Relaxed structures from a DFT study of the etch step HCl(g) → Cl (on 3 In) + H (on 1 O) (HCl splitting its H-Cl bond, starting over In and O) on fluorinated bixbyite In2O3(111), with 3.4 bridging F per nm²

They can include metastable forms, forms that only their symmetry keeps from distorting, and reference structures, such as a clean host or a free molecule. Many lattices were held, and may come from another functional. Learned potentials proposed many of the starting structures, and made any amorphous part.

A slab (1 Cl, 12 F, 1 H, 48 In and 66 O atoms), relaxed in r2SCAN+rVV10 with the first 43 atoms held:
128
Lattice="14.3236 0 0 -7.1618 12.4046 0 0 0 25" pbc="T T F"
F 4.151 0.143 6.001
F 12.12 3.526 6
F 5.206 8.733 6
F -0.077 6.39 6.285
F 1.662 9.144 6.285
F -1.592 9.274 6.285
O 3.451 6.006 6.653
O -3.689 6.41 6.653
O 0.23 12.391 6.653
O 8.844 3.03 6.839
O 5.36 3.228 6.839
O 7.274 6.145 6.839
O 10.521 0.148 6.889
O 2.026 3.216 6.889
O 8.93 9.039 6.889
In -1.907 5.341 7.19
In 3.485 8.084 7.189
In -1.586 11.382 7.19
In 3.672 1.929 7.34
In 7.034 1.99 7.258
In 10.812 2.217 7.339
In 9.079 5.097 7.258
In 5.366 5.315 7.258
In 6.993 8.256 7.339
In -0.003 8.269 7.433
In 1.715 5.209 7.535
In -3.512 8.311 7.536
In 1.789 11.287 7.535
In 0.351 2.24 7.654
In -5.401 10.977 7.654
In 5.042 11.591 7.654
O 1.878 0.639 7.798
O 12.827 1.309 7.797
O 6.772 10.455 7.797
O -0.246 4.362 8.107
O 3.502 10.012 8.106
O -3.265 10.432 8.107
O 5.278 0.785 8.201
O 11.001 4.179 8.202
O 5.2 7.438 8.201
O -1.668 7.31 8.318
O 1.661 7.307 8.317
O -0.001 10.191 8.318
O 7.317 2.245 9.335
O 5.446 4.944 9.335
O 8.717 5.217 9.336
O 10.553 1.846 9.542
O 3.48 2.342 9.542
O 7.443 8.217 9.546
O 1.934 4.873 9.716
O -3.914 8.292 9.718
O 1.972 11.646 9.714
O 0.292 2.02 9.842
O -5.565 11.138 9.846
O 5.266 11.647 9.844
In 2.059 0.87 10.166
In 5.423 1.286 10.215
In 12.537 1.353 10.166
In 10.494 4.056 10.216
In 5.558 7.065 10.216
In 6.881 10.181 10.17
In 0 4.139 10.323
In -3.577 10.335 10.321
In 3.574 10.337 10.323
In 7.159 4.133 10.378
In 8.76 1.206 10.482
In 3.824 4.214 10.484
In 1.783 6.923 10.482
In 8.895 6.987 10.487
In -2.062 7.397 10.484
In 0.273 10.49 10.483
O -0.296 6.252 10.805
O 1.894 9.024 10.803
O -1.602 9.532 10.801
O -1.929 3.404 10.945
O -3.258 12.373 10.944
O 5.181 9.04 10.955
O 6.879 0.047 11.145
O 3.761 6.421 11.144
O 10.833 5.94 11.15
O 5.601 3.038 11.401
O 8.888 3.337 11.402
O 6.988 6.032 11.399
O 1.665 0.963 12.316
O 12.655 0.963 12.309
O 7.164 10.456 12.338
O 9.127 0.854 12.488
O 0.256 3.928 12.533
O 3.334 4.075 12.491
O 9 7.481 12.501
O -3.882 10.219 12.53
O 3.618 10.67 12.532
O 1.489 6.972 12.848
O -1.874 7.63 12.848
O 0.379 10.209 12.844
In -0.348 6.031 13.003
In 2.111 9.086 13.002
In -1.761 9.691 13.001
In -1.707 3.061 13.121
In 5.347 9.422 13.13
In -3.656 12.355 13.122
In 0 0.001 13.186
In 3.503 6.047 13.35
In 7.334 0.011 13.352
In 10.648 6.349 13.352
In 10.84 0.186 13.478
In 1.895 2.923 13.476
In 8.965 2.951 13.489
In 5.241 3.16 13.491
In 7.287 6.247 13.481
In 8.762 9.31 13.479
O -2.019 5.057 13.782
O 3.801 8.127 13.768
O -1.774 11.626 13.783
O 7.056 2.117 13.915
O 8.974 5.047 13.916
O 5.466 5.234 13.918
O 3.665 1.841 14.047
O 10.898 2.258 14.047
O 6.92 8.285 14.076
F -5.552 11.405 14.35
F 5.487 11.53 14.329
F 0.058 1.887 14.351
F 2.165 4.763 14.663
F -4.131 8.147 14.669
F 1.94 11.913 14.662
H 6.526 8.633 15.492
Cl 6.095 9.215 16.653

A slab (1 Cl, 12 F, 1 H, 48 In and 66 O atoms), relaxed in r2SCAN+rVV10 with the first 43 atoms held:
128
Lattice="14.3236 0 0 -7.1618 12.4046 0 0 0 25" pbc="T T F"
F 4.151 0.143 6.001
F 12.12 3.526 6
F 5.206 8.733 6
F -0.077 6.39 6.285
F 1.662 9.144 6.285
F -1.592 9.274 6.285
O 3.451 6.006 6.653
O -3.689 6.41 6.653
O 0.23 12.391 6.653
O 8.844 3.03 6.839
O 5.36 3.228 6.839
O 7.274 6.145 6.839
O 10.521 0.148 6.889
O 2.026 3.216 6.889
O 8.93 9.039 6.889
In -1.907 5.341 7.19
In 3.485 8.084 7.189
In -1.586 11.382 7.19
In 3.672 1.929 7.34
In 7.034 1.99 7.258
In 10.812 2.217 7.339
In 9.079 5.097 7.258
In 5.366 5.315 7.258
In 6.993 8.256 7.339
In -0.003 8.269 7.433
In 1.715 5.209 7.535
In -3.512 8.311 7.536
In 1.789 11.287 7.535
In 0.351 2.24 7.654
In -5.401 10.977 7.654
In 5.042 11.591 7.654
O 1.878 0.639 7.798
O 12.827 1.309 7.797
O 6.772 10.455 7.797
O -0.246 4.362 8.107
O 3.502 10.012 8.106
O -3.265 10.432 8.107
O 5.278 0.785 8.201
O 11.001 4.179 8.202
O 5.2 7.438 8.201
O -1.668 7.31 8.318
O 1.661 7.307 8.317
O -0.001 10.191 8.318
O 7.325 2.235 9.33
O 5.457 4.946 9.328
O 8.72 5.228 9.334
O 10.555 1.849 9.537
O 3.481 2.333 9.538
O 7.433 8.229 9.564
O 1.933 4.868 9.704
O -3.916 8.299 9.717
O 1.99 11.641 9.721
O 0.3 2.025 9.833
O -5.581 11.13 9.874
O 5.277 11.637 9.853
In 2.055 0.869 10.167
In 5.43 1.278 10.214
In 12.543 1.361 10.153
In 10.493 4.063 10.214
In 5.55 7.087 10.227
In 6.875 10.178 10.238
In 0.001 4.145 10.312
In -3.566 10.34 10.313
In 7.161 4.128 10.355
In 3.597 10.343 10.357
In 8.77 1.202 10.479
In 3.827 4.209 10.456
In 1.78 6.921 10.474
In 8.894 6.996 10.487
In -2.062 7.403 10.477
In 0.29 10.491 10.478
O -0.303 6.259 10.783
O 1.916 9.029 10.801
O -1.587 9.536 10.793
O -1.929 3.429 10.925
O -3.258 12.374 10.941
O 5.196 9.047 11.042
O 6.887 0.043 11.148
O 3.757 6.394 11.107
O 10.822 5.953 11.151
O 5.61 3.032 11.387
O 8.882 3.345 11.393
O 6.988 6.026 11.388
O 1.667 0.949 12.319
O 12.687 0.994 12.255
O 9.143 0.853 12.48
O 0.268 3.938 12.507
O 3.339 4.043 12.464
O 8.978 7.483 12.513
O -3.857 10.213 12.511
O 7.126 10.419 12.499
O 3.635 10.694 12.609
O 1.473 6.955 12.815
O -1.879 7.637 12.837
O 0.399 10.207 12.85
In -0.354 6.029 12.981
In 2.113 9.059 12.992
In -1.735 9.696 12.988
In -1.691 3.068 13.097
In -3.649 12.349 13.123
In 0 0.042 13.226
In 3.494 5.996 13.311
In -3.66 6.353 13.342
In 5.296 9.448 13.306
In 7.349 0.011 13.358
In 10.848 0.228 13.521
In 1.898 2.919 13.466
In 8.979 2.933 13.472
In 5.243 3.124 13.474
In 7.322 6.107 13.452
In 8.818 9.32 13.487
O 3.783 8.028 13.657
O -2.01 5.063 13.775
O -1.762 11.625 13.778
O 7.067 2.116 13.906
O 9.03 5.019 13.927
O 5.477 5.188 13.906
O 3.668 1.83 14.047
O 10.908 2.304 14.024
O 7.054 8.109 14.189
F 0.11 1.964 14.357
F -5.474 11.41 14.356
F 5.52 12.124 14.514
F 2.187 4.752 14.651
F -4.104 8.168 14.674
F 1.906 12 14.7
H 6.652 8.284 15.075
Cl 5.279 9.655 15.798

A slab (1 Cl, 12 F, 1 H, 48 In and 66 O atoms), relaxed in r2SCAN+rVV10 with the first 43 atoms held:
128
Lattice="14.3236 0 0 -7.1618 12.4046 0 0 0 25" pbc="T T F"
F 4.151 0.143 6.001
F 12.12 3.526 6
F 5.206 8.733 6
F -0.077 6.39 6.285
F 1.662 9.144 6.285
F -1.592 9.274 6.285
O 3.451 6.006 6.653
O -3.689 6.41 6.653
O 0.23 12.391 6.653
O 8.844 3.03 6.839
O 5.36 3.228 6.839
O 7.274 6.145 6.839
O 10.521 0.148 6.889
O 2.026 3.216 6.889
O 8.93 9.039 6.889
In -1.907 5.341 7.19
In 3.485 8.084 7.189
In -1.586 11.382 7.19
In 3.672 1.929 7.34
In 7.034 1.99 7.258
In 10.812 2.217 7.339
In 9.079 5.097 7.258
In 5.366 5.315 7.258
In 6.993 8.256 7.339
In -0.003 8.269 7.433
In 1.715 5.209 7.535
In -3.512 8.311 7.536
In 1.789 11.287 7.535
In 0.351 2.24 7.654
In -5.401 10.977 7.654
In 5.042 11.591 7.654
O 1.878 0.639 7.798
O 12.827 1.309 7.797
O 6.772 10.455 7.797
O -0.246 4.362 8.107
O 3.502 10.012 8.106
O -3.265 10.432 8.107
O 5.278 0.785 8.201
O 11.001 4.179 8.202
O 5.2 7.438 8.201
O -1.668 7.31 8.318
O 1.661 7.307 8.317
O -0.001 10.191 8.318
O 7.321 2.246 9.33
O 5.458 4.927 9.32
O 8.711 5.204 9.326
O 10.557 1.849 9.549
O 3.477 2.336 9.543
O 7.442 8.224 9.53
O 1.927 4.869 9.72
O -3.912 8.282 9.716
O 1.975 11.649 9.715
O 5.259 11.647 9.842
O 0.289 2.047 9.859
O -5.555 11.136 9.854
In 12.543 1.349 10.149
In 2.057 0.871 10.175
In 5.418 1.283 10.213
In 10.479 4.036 10.206
In 5.578 7.064 10.204
In 6.879 10.188 10.166
In -0.011 4.181 10.345
In 3.565 10.329 10.342
In 7.152 4.126 10.374
In 8.882 6.98 10.447
In -3.561 10.323 10.357
In 8.753 1.198 10.484
In 3.829 4.213 10.472
In 1.814 6.925 10.472
In -2.073 7.384 10.478
In 0.274 10.488 10.494
O -0.309 6.263 10.844
O 1.904 9.025 10.807
O -1.596 9.526 10.842
O 5.186 9.038 10.95
O -1.929 3.409 10.968
O -3.265 12.374 10.962
O 6.883 0.072 11.142
O 3.813 6.389 11.111
O 10.803 5.896 11.158
O 5.595 3.035 11.399
O 8.877 3.33 11.396
O 6.994 6.02 11.392
O 12.652 0.937 12.295
O 1.654 0.996 12.33
O 7.153 10.483 12.32
O 8.946 7.543 12.435
O 9.143 0.874 12.499
O 3.32 4.06 12.479
O 0.181 4.035 12.637
O -3.865 10.207 12.582
O 3.623 10.653 12.563
O 1.614 6.911 12.682
O -2.004 7.557 12.73
O 0.414 10.267 12.767
In -1.665 2.995 13.082
In -0.289 6.205 13.098
In 2.064 9.044 13.061
In 5.339 9.39 13.125
In -1.683 9.619 13.091
In -3.628 12.336 13.137
In -7.159 12.401 13.182
In 7.339 0.015 13.347
In 3.53 6.042 13.321
In 10.539 6.429 13.281
In 10.842 0.177 13.48
In 1.887 2.94 13.479
In 8.962 2.967 13.471
In 5.236 3.15 13.482
In 7.246 6.305 13.474
In 8.718 9.337 13.47
O 3.789 8.117 13.8
O -1.747 11.599 13.8
O 7.063 2.127 13.916
O 8.963 5.084 13.897
O 5.466 5.222 13.908
O 10.928 2.303 14.03
O -2.07 5.078 13.977
O 3.663 1.832 14.05
O 6.905 8.322 14.063
F 0.021 1.908 14.351
F -5.573 11.428 14.37
F 5.502 11.566 14.377
F 2.17 4.754 14.669
F -4.195 8.109 14.671
F 1.962 11.956 14.69
H -2.083 5.007 14.943
Cl -0.086 8.02 14.984
